Relaxed structures from a DFT study of HCl adsorbed on bare Ru(0001)

They can include metastable forms and reference structures, such as a clean host or a free molecule. Learned potentials proposed many of the starting structures, and made any amorphous part.

A slab (ClHRu64), relaxed in r2SCAN+rVV10 with the first 32 atoms held:
66
Lattice="10.788 0 0 -5.394 9.3427 0 0 0 23" pbc="T T F"
Ru 0 1.557 5
Ru 2.697 1.557 5
Ru 5.394 1.557 5
Ru 8.091 1.557 5
Ru -1.349 3.893 5
Ru 1.349 3.893 5
Ru 4.045 3.893 5
Ru 6.743 3.893 5
Ru -2.697 6.229 5
Ru 0 6.229 5
Ru 2.697 6.229 5
Ru 5.394 6.229 5
Ru -4.045 8.564 5
Ru -1.349 8.564 5
Ru 1.349 8.564 5
Ru 4.045 8.564 5
Ru 1.349 0.779 7.126
Ru 4.045 0.779 7.126
Ru 6.743 0.779 7.126
Ru 9.44 0.779 7.126
Ru 0 3.114 7.126
Ru 2.697 3.114 7.126
Ru 5.394 3.114 7.126
Ru 8.091 3.114 7.126
Ru -1.349 5.45 7.126
Ru 1.349 5.45 7.126
Ru 4.045 5.45 7.126
Ru 6.743 5.45 7.126
Ru -2.697 7.786 7.126
Ru 0 7.786 7.126
Ru 2.697 7.786 7.126
Ru 5.394 7.786 7.126
Ru 0.008 1.549 9.22
Ru 2.707 1.548 9.249
Ru 8.098 1.548 9.249
Ru 5.403 1.552 9.249
Ru 4.054 3.889 9.246
Ru 6.752 3.889 9.247
Ru -2.692 6.227 9.238
Ru 0.009 6.224 9.249
Ru 2.708 6.227 9.242
Ru -1.338 8.558 9.243
Ru 1.357 8.557 9.243
Ru -1.335 3.892 9.258
Ru 1.352 3.893 9.256
Ru 5.404 6.221 9.253
Ru -4.032 8.559 9.254
Ru 4.046 8.559 9.251
Ru 1.36 0.773 11.315
Ru 4.061 0.774 11.288
Ru 6.736 0.774 11.288
Ru 9.436 0.77 11.318
Ru 0.007 3.098 11.347
Ru 2.744 3.126 11.286
Ru 5.397 3.107 11.293
Ru 8.056 3.123 11.287
Ru 4.047 5.444 11.292
Ru 6.753 5.444 11.293
Ru -1.358 5.471 11.313
Ru 1.369 5.47 11.312
Ru 5.398 7.743 11.285
Ru -2.678 7.773 11.289
Ru 0.002 7.796 11.299
Ru 2.691 7.774 11.292
H -0.002 4.683 12.365
Cl 0.011 1.464 13.24

A slab (ClHRu64), relaxed in r2SCAN+rVV10 with the first 32 atoms held:
66
Lattice="10.788 0 0 -5.394 9.3427 0 0 0 23" pbc="T T F"
Ru 0 1.557 5
Ru 2.697 1.557 5
Ru 5.394 1.557 5
Ru 8.091 1.557 5
Ru -1.349 3.893 5
Ru 1.349 3.893 5
Ru 4.045 3.893 5
Ru 6.743 3.893 5
Ru -2.697 6.229 5
Ru 0 6.229 5
Ru 2.697 6.229 5
Ru 5.394 6.229 5
Ru -4.045 8.564 5
Ru -1.349 8.564 5
Ru 1.349 8.564 5
Ru 4.045 8.564 5
Ru 1.349 0.779 7.126
Ru 4.045 0.779 7.126
Ru 6.743 0.779 7.126
Ru 9.44 0.779 7.126
Ru 0 3.114 7.126
Ru 2.697 3.114 7.126
Ru 5.394 3.114 7.126
Ru 8.091 3.114 7.126
Ru -1.349 5.45 7.126
Ru 1.349 5.45 7.126
Ru 4.045 5.45 7.126
Ru 6.743 5.45 7.126
Ru -2.697 7.786 7.126
Ru 0 7.786 7.126
Ru 2.697 7.786 7.126
Ru 5.394 7.786 7.126
Ru 2.697 1.558 9.239
Ru 8.105 1.553 9.241
Ru -1.341 3.889 9.248
Ru 4.052 3.88 9.248
Ru 6.749 3.889 9.245
Ru -2.69 6.225 9.245
Ru 0.011 6.218 9.241
Ru 2.7 6.22 9.242
Ru 5.406 6.222 9.24
Ru -4.031 8.565 9.249
Ru 4.054 8.567 9.242
Ru 0.01 1.55 9.251
Ru 5.407 1.553 9.258
Ru 1.36 3.889 9.251
Ru -1.338 8.555 9.258
Ru 1.349 8.564 9.252
Ru 1.363 0.785 11.292
Ru 4.038 0.783 11.318
Ru 6.753 0.797 11.312
Ru 9.444 0.814 11.292
Ru 0.002 3.113 11.297
Ru 2.699 3.099 11.292
Ru 5.404 3.111 11.293
Ru 8.092 3.115 11.295
Ru -1.348 5.449 11.295
Ru 1.32 5.428 11.292
Ru 4.05 5.449 11.304
Ru 6.776 5.431 11.287
Ru -2.689 7.778 11.293
Ru -0.01 7.767 11.312
Ru 2.712 7.778 11.301
Ru 5.397 7.783 11.304
H 5.387 0.004 12.375
Cl 4.045 7.01 13.227

A slab (ClHRu64), relaxed in r2SCAN+rVV10 with the first 32 atoms held:
66
Lattice="10.788 0 0 -5.394 9.3427 0 0 0 23" pbc="T T F"
Ru 0 1.557 5
Ru 2.697 1.557 5
Ru 5.394 1.557 5
Ru 8.091 1.557 5
Ru -1.349 3.893 5
Ru 1.349 3.893 5
Ru 4.045 3.893 5
Ru 6.743 3.893 5
Ru -2.697 6.229 5
Ru 0 6.229 5
Ru 2.697 6.229 5
Ru 5.394 6.229 5
Ru -4.045 8.564 5
Ru -1.349 8.564 5
Ru 1.349 8.564 5
Ru 4.045 8.564 5
Ru 1.349 0.779 7.126
Ru 4.045 0.779 7.126
Ru 6.743 0.779 7.126
Ru 9.44 0.779 7.126
Ru 0 3.114 7.126
Ru 2.697 3.114 7.126
Ru 5.394 3.114 7.126
Ru 8.091 3.114 7.126
Ru -1.349 5.45 7.126
Ru 1.349 5.45 7.126
Ru 4.045 5.45 7.126
Ru 6.743 5.45 7.126
Ru -2.697 7.786 7.126
Ru 0 7.786 7.126
Ru 2.697 7.786 7.126
Ru 5.394 7.786 7.126
Ru 0.003 1.556 9.217
Ru 5.407 1.554 9.241
Ru 1.354 3.893 9.249
Ru 4.055 3.887 9.247
Ru -2.688 6.22 9.241
Ru 0.009 6.225 9.242
Ru 2.705 6.225 9.249
Ru 5.405 6.225 9.246
Ru -1.339 8.559 9.248
Ru 1.356 8.559 9.242
Ru 4.049 8.559 9.249
Ru 2.705 1.549 9.259
Ru 8.097 1.547 9.254
Ru -1.336 3.894 9.253
Ru 6.747 3.891 9.25
Ru -4.033 8.562 9.258
Ru 1.344 0.783 11.349
Ru 4.08 0.778 11.31
Ru 6.733 0.772 11.29
Ru 9.437 0.769 11.316
Ru 0.008 3.121 11.315
Ru 2.734 3.144 11.288
Ru 5.395 3.109 11.294
Ru 8.065 3.13 11.284
Ru 4.049 5.449 11.291
Ru -1.346 5.465 11.29
Ru 1.355 5.458 11.29
Ru 6.748 5.453 11.294
Ru 5.388 7.741 11.288
Ru -2.678 7.757 11.31
Ru 0.014 7.779 11.298
Ru 2.693 7.777 11.29
H -2.694 9.342 12.364
Cl -0.067 1.596 13.238

A slab (ClHRu64), relaxed in r2SCAN+rVV10 with the first 32 atoms held:
66
Lattice="10.788 0 0 -5.394 9.3427 0 0 0 23" pbc="T T F"
Ru 0 1.557 5
Ru 2.697 1.557 5
Ru 5.394 1.557 5
Ru 8.091 1.557 5
Ru -1.349 3.893 5
Ru 1.349 3.893 5
Ru 4.045 3.893 5
Ru 6.743 3.893 5
Ru -2.697 6.229 5
Ru 0 6.229 5
Ru 2.697 6.229 5
Ru 5.394 6.229 5
Ru -4.045 8.564 5
Ru -1.349 8.564 5
Ru 1.349 8.564 5
Ru 4.045 8.564 5
Ru 1.349 0.779 7.126
Ru 4.045 0.779 7.126
Ru 6.743 0.779 7.126
Ru 9.44 0.779 7.126
Ru 0 3.114 7.126
Ru 2.697 3.114 7.126
Ru 5.394 3.114 7.126
Ru 8.091 3.114 7.126
Ru -1.349 5.45 7.126
Ru 1.349 5.45 7.126
Ru 4.045 5.45 7.126
Ru 6.743 5.45 7.126
Ru -2.697 7.786 7.126
Ru 0 7.786 7.126
Ru 2.697 7.786 7.126
Ru 5.394 7.786 7.126
Ru -1.343 3.894 9.232
Ru 4.057 3.888 9.238
Ru 0.007 6.225 9.242
Ru 2.707 6.222 9.244
Ru 5.405 6.225 9.247
Ru -4.041 8.557 9.241
Ru -1.335 8.557 9.24
Ru 1.355 8.562 9.244
Ru 4.061 8.56 9.247
Ru 8.103 1.548 9.251
Ru 0.006 1.555 9.26
Ru 2.707 1.558 9.251
Ru 5.409 1.558 9.251
Ru 1.361 3.883 9.254
Ru 6.748 3.89 9.253
Ru -2.691 6.213 9.25
Ru 1.353 0.755 11.344
Ru 4.062 0.764 11.312
Ru 6.761 0.778 11.29
Ru 9.423 0.767 11.297
Ru -0.014 3.138 11.315
Ru 5.404 3.123 11.291
Ru 8.096 3.108 11.293
Ru 2.714 3.166 11.316
Ru -1.331 5.434 11.287
Ru 6.742 5.432 11.294
Ru 1.353 5.459 11.295
Ru 4.046 5.452 11.295
Ru -2.689 7.781 11.299
Ru 0.037 7.766 11.285
Ru 2.702 7.784 11.291
Ru 5.363 7.766 11.295
H 1.311 2.398 12.343
Cl -2.639 9.254 13.241

A slab (ClHRu64), relaxed in rev-vdW-DF2 with the first 32 atoms held:
66
Lattice="10.8452 0 0 -5.4226 9.3922 0 0 0 23.1219" pbc="T T F"
Ru 0 1.565 5.027
Ru 2.711 1.565 5.027
Ru 5.423 1.565 5.027
Ru 8.134 1.565 5.027
Ru -1.356 3.914 5.027
Ru 1.356 3.914 5.027
Ru 4.066 3.914 5.027
Ru 6.779 3.914 5.027
Ru -2.711 6.262 5.027
Ru 0 6.262 5.027
Ru 2.711 6.262 5.027
Ru 5.423 6.262 5.027
Ru -4.066 8.609 5.027
Ru -1.356 8.609 5.027
Ru 1.356 8.609 5.027
Ru 4.066 8.609 5.027
Ru 1.356 0.783 7.164
Ru 4.066 0.783 7.164
Ru 6.779 0.783 7.164
Ru 9.49 0.783 7.164
Ru 0 3.131 7.164
Ru 2.711 3.131 7.164
Ru 5.423 3.131 7.164
Ru 8.134 3.131 7.164
Ru -1.356 5.479 7.164
Ru 1.356 5.479 7.164
Ru 4.066 5.479 7.164
Ru 6.779 5.479 7.164
Ru -2.711 7.827 7.164
Ru 0 7.827 7.164
Ru 2.711 7.827 7.164
Ru 5.423 7.827 7.164
Ru 0.005 1.562 9.297
Ru 2.72 1.562 9.301
Ru 5.427 1.561 9.295
Ru 8.143 1.56 9.297
Ru -1.346 3.908 9.297
Ru 1.364 3.908 9.288
Ru 4.073 3.908 9.298
Ru 6.785 3.91 9.29
Ru -2.705 6.26 9.295
Ru 0.009 6.258 9.295
Ru 2.716 6.259 9.293
Ru 5.431 6.259 9.298
Ru -4.059 8.604 9.301
Ru -1.349 8.606 9.291
Ru 1.364 8.604 9.295
Ru 4.076 8.605 9.288
Ru 1.365 0.777 11.401
Ru 4.094 0.779 11.354
Ru 6.782 0.778 11.358
Ru 9.467 0.785 11.351
Ru -0.013 3.15 11.351
Ru 5.424 3.127 11.357
Ru 8.144 3.125 11.358
Ru 2.73 3.151 11.354
Ru -1.349 5.478 11.358
Ru 1.359 5.469 11.359
Ru 4.067 5.479 11.357
Ru 6.782 5.48 11.357
Ru -2.694 7.806 11.354
Ru -0.001 7.828 11.359
Ru 2.722 7.829 11.36
Ru 5.415 7.801 11.354
Cl 1.324 0.8 13.977
H 0.195 1.452 14.09

A slab (ClHRu64), relaxed in vdW-DF2 with the first 32 atoms held:
66
Lattice="11.1785 0 0 -5.5893 9.6809 0 0 0 23.8326" pbc="T T F"
Ru 0 1.613 5.181
Ru 2.795 1.613 5.181
Ru 5.589 1.613 5.181
Ru 8.384 1.613 5.181
Ru -1.398 4.034 5.181
Ru 1.398 4.034 5.181
Ru 4.191 4.034 5.181
Ru 6.987 4.034 5.181
Ru -2.795 6.455 5.181
Ru 0 6.455 5.181
Ru 2.795 6.455 5.181
Ru 5.589 6.455 5.181
Ru -4.191 8.874 5.181
Ru -1.398 8.874 5.181
Ru 1.398 8.874 5.181
Ru 4.191 8.874 5.181
Ru 1.398 0.807 7.384
Ru 4.191 0.807 7.384
Ru 6.987 0.807 7.384
Ru 9.782 0.807 7.384
Ru 0 3.227 7.384
Ru 2.795 3.227 7.384
Ru 5.589 3.227 7.384
Ru 8.384 3.227 7.384
Ru -1.398 5.647 7.384
Ru 1.398 5.647 7.384
Ru 4.191 5.647 7.384
Ru 6.987 5.647 7.384
Ru -2.795 8.068 7.384
Ru 0 8.068 7.384
Ru 2.795 8.068 7.384
Ru 5.589 8.068 7.384
Ru 0.006 1.61 9.586
Ru 2.8 1.609 9.588
Ru 5.593 1.609 9.58
Ru 8.392 1.609 9.581
Ru -1.389 4.029 9.581
Ru 1.404 4.029 9.575
Ru 4.197 4.029 9.582
Ru 6.992 4.031 9.576
Ru -2.789 6.453 9.58
Ru 0.008 6.451 9.58
Ru 2.799 6.452 9.579
Ru 5.596 6.452 9.582
Ru -4.185 8.872 9.588
Ru -1.392 8.871 9.577
Ru 1.404 8.869 9.58
Ru 4.2 8.871 9.575
Ru 1.403 0.804 11.74
Ru 4.213 0.803 11.701
Ru 6.99 0.803 11.704
Ru 9.763 0.808 11.699
Ru -0.01 3.243 11.699
Ru 2.808 3.243 11.701
Ru 5.59 3.224 11.704
Ru 8.392 3.223 11.704
Ru -1.392 5.646 11.704
Ru 1.399 5.639 11.705
Ru 4.192 5.647 11.704
Ru 6.989 5.648 11.704
Ru 5.583 8.048 11.701
Ru -2.781 8.051 11.701
Ru -0.001 8.069 11.705
Ru 2.803 8.07 11.706
Cl 1.364 0.825 14.735
H 0.251 1.477 14.834

A slab (ClHRu64), relaxed in RPBE with the first 32 atoms held:
66
Lattice="10.939 0 0 -5.4695 9.4735 0 0 0 23.322" pbc="T T F"
Ru 0 1.579 5.07
Ru 2.735 1.579 5.07
Ru 5.47 1.579 5.07
Ru 8.204 1.579 5.07
Ru -1.368 3.947 5.07
Ru 1.368 3.947 5.07
Ru 4.102 3.947 5.07
Ru 6.837 3.947 5.07
Ru -2.735 6.316 5.07
Ru 0 6.316 5.07
Ru 2.735 6.316 5.07
Ru 5.469 6.316 5.07
Ru -4.102 8.684 5.07
Ru -1.368 8.684 5.07
Ru 1.368 8.684 5.07
Ru 4.102 8.684 5.07
Ru 1.368 0.79 7.226
Ru 4.102 0.79 7.226
Ru 6.837 0.79 7.226
Ru 9.572 0.79 7.226
Ru 0 3.158 7.226
Ru 2.735 3.158 7.226
Ru 5.469 3.158 7.226
Ru 8.204 3.158 7.226
Ru -1.368 5.526 7.226
Ru 1.368 5.526 7.226
Ru 4.102 5.526 7.226
Ru 6.837 5.526 7.226
Ru -2.735 7.895 7.226
Ru 0 7.895 7.226
Ru 2.735 7.895 7.226
Ru 5.47 7.895 7.226
Ru 0.008 1.575 9.377
Ru 2.743 1.575 9.377
Ru 5.477 1.575 9.376
Ru 8.212 1.575 9.377
Ru -1.36 3.943 9.377
Ru 1.376 3.943 9.374
Ru 4.11 3.943 9.377
Ru 6.844 3.944 9.374
Ru -2.727 6.311 9.376
Ru 0.008 6.311 9.376
Ru 2.742 6.312 9.377
Ru 5.477 6.311 9.377
Ru -4.095 8.68 9.377
Ru -1.36 8.68 9.376
Ru 1.375 8.68 9.377
Ru 4.11 8.679 9.374
Ru 1.37 0.788 11.453
Ru 4.106 0.787 11.452
Ru 6.841 0.788 11.453
Ru 9.575 0.79 11.453
Ru 0.001 3.155 11.453
Ru 2.738 3.156 11.452
Ru 5.473 3.156 11.452
Ru 8.21 3.155 11.453
Ru -1.364 5.523 11.452
Ru 1.371 5.524 11.452
Ru 4.106 5.524 11.452
Ru 6.84 5.524 11.452
Ru -2.731 7.893 11.452
Ru 0.003 7.893 11.452
Ru 2.739 7.893 11.452
Ru 5.473 7.893 11.452
H 9.561 2.331 14.434
Cl 9.558 2.321 15.731

A slab (ClHRu64), relaxed in rev-vdW-DF2 with the first 32 atoms held:
66
Lattice="10.8452 0 0 -5.4226 9.3922 0 0 0 23.1219" pbc="T T F"
Ru 0 1.565 5.027
Ru 2.711 1.565 5.027
Ru 5.423 1.565 5.027
Ru 8.134 1.565 5.027
Ru -1.356 3.914 5.027
Ru 1.356 3.914 5.027
Ru 4.066 3.914 5.027
Ru 6.779 3.914 5.027
Ru -2.711 6.262 5.027
Ru 0 6.262 5.027
Ru 2.711 6.262 5.027
Ru 5.423 6.262 5.027
Ru -4.066 8.609 5.027
Ru -1.356 8.609 5.027
Ru 1.356 8.609 5.027
Ru 4.066 8.609 5.027
Ru 1.356 0.783 7.164
Ru 4.066 0.783 7.164
Ru 6.779 0.783 7.164
Ru 9.49 0.783 7.164
Ru 0 3.131 7.164
Ru 2.711 3.131 7.164
Ru 5.423 3.131 7.164
Ru 8.134 3.131 7.164
Ru -1.356 5.479 7.164
Ru 1.356 5.479 7.164
Ru 4.066 5.479 7.164
Ru 6.779 5.479 7.164
Ru -2.711 7.827 7.164
Ru 0 7.827 7.164
Ru 2.711 7.827 7.164
Ru 5.423 7.827 7.164
Ru 0.008 1.558 9.298
Ru 2.71 1.567 9.288
Ru 5.434 1.563 9.305
Ru 8.147 1.561 9.289
Ru -1.35 3.91 9.296
Ru 1.366 3.911 9.298
Ru 4.073 3.902 9.296
Ru 6.783 3.911 9.292
Ru -2.707 6.259 9.292
Ru 0.01 6.252 9.288
Ru 2.712 6.254 9.29
Ru 5.434 6.255 9.288
Ru -4.054 8.611 9.297
Ru -1.347 8.601 9.305
Ru 1.355 8.61 9.299
Ru 4.074 8.613 9.29
Ru 6.812 5.459 11.349
Ru 1.368 0.788 11.353
Ru 4.058 0.788 11.377
Ru 6.79 0.801 11.372
Ru 9.493 0.82 11.353
Ru 0.002 3.13 11.357
Ru 2.713 3.118 11.353
Ru 5.432 3.13 11.354
Ru 8.133 3.131 11.355
Ru -1.356 5.479 11.355
Ru 1.326 5.458 11.353
Ru 4.071 5.475 11.365
Ru -2.705 7.819 11.354
Ru -0.01 7.808 11.372
Ru 2.722 7.821 11.364
Ru 5.428 7.825 11.365
H 5.419 0.002 12.442
Cl 4.062 7.044 13.283

A slab (ClHRu64), relaxed in vdW-DF2 with the first 32 atoms held:
66
Lattice="11.1785 0 0 -5.5893 9.6809 0 0 0 23.8326" pbc="T T F"
Ru 0 1.613 5.181
Ru 2.795 1.613 5.181
Ru 5.589 1.613 5.181
Ru 8.384 1.613 5.181
Ru -1.398 4.034 5.181
Ru 1.398 4.034 5.181
Ru 4.191 4.034 5.181
Ru 6.987 4.034 5.181
Ru -2.795 6.455 5.181
Ru 0 6.455 5.181
Ru 2.795 6.455 5.181
Ru 5.589 6.455 5.181
Ru -4.191 8.874 5.181
Ru -1.398 8.874 5.181
Ru 1.398 8.874 5.181
Ru 4.191 8.874 5.181
Ru 1.398 0.807 7.384
Ru 4.191 0.807 7.384
Ru 6.987 0.807 7.384
Ru 9.782 0.807 7.384
Ru 0 3.227 7.384
Ru 2.795 3.227 7.384
Ru 5.589 3.227 7.384
Ru 8.384 3.227 7.384
Ru -1.398 5.647 7.384
Ru 1.398 5.647 7.384
Ru 4.191 5.647 7.384
Ru 6.987 5.647 7.384
Ru -2.795 8.068 7.384
Ru 0 8.068 7.384
Ru 2.795 8.068 7.384
Ru 5.589 8.068 7.384
Ru 0.007 1.606 9.584
Ru 2.792 1.615 9.572
Ru 5.601 1.611 9.592
Ru 8.397 1.61 9.572
Ru -1.392 4.031 9.581
Ru 1.407 4.031 9.584
Ru 4.197 4.024 9.586
Ru 6.991 4.031 9.577
Ru 0.01 6.445 9.572
Ru 2.794 6.447 9.577
Ru 5.601 6.447 9.575
Ru -2.79 6.452 9.577
Ru -4.181 8.875 9.586
Ru -1.389 8.866 9.592
Ru 1.398 8.874 9.591
Ru 4.199 8.879 9.577
Ru 1.413 0.814 11.699
Ru 4.178 0.815 11.727
Ru 7.003 0.83 11.722
Ru 9.782 0.849 11.698
Ru 0.002 3.226 11.703
Ru 2.797 3.21 11.699
Ru 5.599 3.229 11.701
Ru 8.382 3.225 11.701
Ru -1.397 5.65 11.701
Ru 1.361 5.626 11.698
Ru 4.196 5.636 11.71
Ru 7.024 5.626 11.693
Ru -0.011 8.042 11.722
Ru -2.791 8.058 11.701
Ru 2.802 8.063 11.709
Ru 5.601 8.069 11.71
H 5.581 0.005 12.765
Cl 4.188 7.263 13.746

A slab (ClHRu64), relaxed in RPBE with the first 32 atoms held:
66
Lattice="10.939 0 0 -5.4695 9.4735 0 0 0 23.322" pbc="T T F"
Ru 0 1.579 5.07
Ru 2.735 1.579 5.07
Ru 5.47 1.579 5.07
Ru 8.204 1.579 5.07
Ru -1.368 3.947 5.07
Ru 1.368 3.947 5.07
Ru 4.102 3.947 5.07
Ru 6.837 3.947 5.07
Ru -2.735 6.316 5.07
Ru 0 6.316 5.07
Ru 2.735 6.316 5.07
Ru 5.469 6.316 5.07
Ru -4.102 8.684 5.07
Ru -1.368 8.684 5.07
Ru 1.368 8.684 5.07
Ru 4.102 8.684 5.07
Ru 1.368 0.79 7.226
Ru 4.102 0.79 7.226
Ru 6.837 0.79 7.226
Ru 9.572 0.79 7.226
Ru 0 3.158 7.226
Ru 2.735 3.158 7.226
Ru 5.469 3.158 7.226
Ru 8.204 3.158 7.226
Ru -1.368 5.526 7.226
Ru 1.368 5.526 7.226
Ru 4.102 5.526 7.226
Ru 6.837 5.526 7.226
Ru -2.735 7.895 7.226
Ru 0 7.895 7.226
Ru 2.735 7.895 7.226
Ru 5.47 7.895 7.226
Ru 0.008 1.572 9.38
Ru 2.733 1.58 9.369
Ru 5.482 1.576 9.386
Ru 8.218 1.575 9.369
Ru -1.361 3.944 9.376
Ru 1.378 3.944 9.379
Ru 4.108 3.937 9.379
Ru 6.842 3.944 9.373
Ru -2.729 6.313 9.373
Ru 0.01 6.306 9.369
Ru 2.736 6.308 9.372
Ru 5.481 6.309 9.37
Ru -4.09 8.685 9.38
Ru -1.359 8.675 9.386
Ru 1.369 8.683 9.382
Ru 4.11 8.687 9.372
Ru 1.381 0.797 11.447
Ru 9.576 0.828 11.446
Ru 2.735 3.143 11.447
Ru 5.48 3.155 11.448
Ru 8.204 3.158 11.449
Ru -1.367 5.526 11.449
Ru 1.337 5.504 11.446
Ru 6.872 5.506 11.441
Ru -2.727 7.887 11.448
Ru 4.097 0.793 11.472
Ru 6.844 0.808 11.467
Ru 0.002 3.157 11.451
Ru 4.106 5.525 11.46
Ru -0.012 7.879 11.467
Ru 2.749 7.887 11.458
Ru 5.473 7.892 11.46
H 5.463 0.004 12.529
Cl 4.1 7.106 13.419
